Relaxed point defects in NaAgBi (P4/nmm)

Each is one defect in a periodic cell, named by the atoms that it adds and removes. Nearby atoms may have rearranged, and its site needn't be the most stable one. Unless it was free, the lattice is the bulk crystal's, which may come from another functional.

One Bi vacancy (Ag16Bi15Na16), relaxed in r2SCAN+rVV10:
47
Lattice="0 -8.9844 7.5537 -8.9844 0 7.5537 -17.9687 -17.9687 15.1075" pbc="T T T"
Na -3.369 -3.369 5.144
Bi -5.633 -5.633 5.685
Ag -1.456 -7.861 7.409
Ag -7.861 -1.456 7.409
Ag -5.559 -7.861 7.577
Ag -7.861 -5.559 7.577
Bi -7.861 -7.861 9.366
Na -10.094 -10.094 10.01
Na -5.629 -10.094 10.01
Na -10.094 -5.629 10.01
Na -7.861 -12.4 12.632
Na -12.4 -7.861 12.632
Na -12.353 -12.353 12.698
Na -7.861 -7.861 12.684
Bi -10.089 -14.618 13.238
Bi -14.618 -10.089 13.238
Bi -14.601 -14.601 13.251
Bi -10.106 -10.106 13.251
Ag -14.267 -16.846 14.963
Ag -16.846 -14.267 14.963
Ag -10.163 -16.846 15.131
Ag -12.335 -14.569 15.134
Ag -10.138 -12.372 15.134
Ag -14.569 -12.335 15.134
Ag -16.846 -10.163 15.131
Ag -12.372 -10.138 15.134
Bi -12.353 -12.353 17.029
Bi -12.354 -16.846 17.052
Bi -16.846 -12.354 17.052
Na -19.03 -19.03 17.466
Na -14.661 -19.03 17.466
Na -19.03 -14.661 17.466
Na -14.661 -14.661 17.466
Na -16.846 -21.292 20.186
Na -21.292 -16.846 20.186
Na -16.846 -16.846 20.423
Bi -19.09 -23.585 20.805
Bi -23.585 -19.09 20.805
Bi -19.074 -19.074 20.792
Ag -21.356 -23.554 22.688
Ag -23.554 -21.356 22.688
Ag -19.122 -21.32 22.688
Ag -21.32 -19.122 22.688
Bi -21.338 -25.83 24.605
Bi -25.83 -21.338 24.605
Bi -21.338 -21.338 24.582
Na -23.598 -23.598 25.118
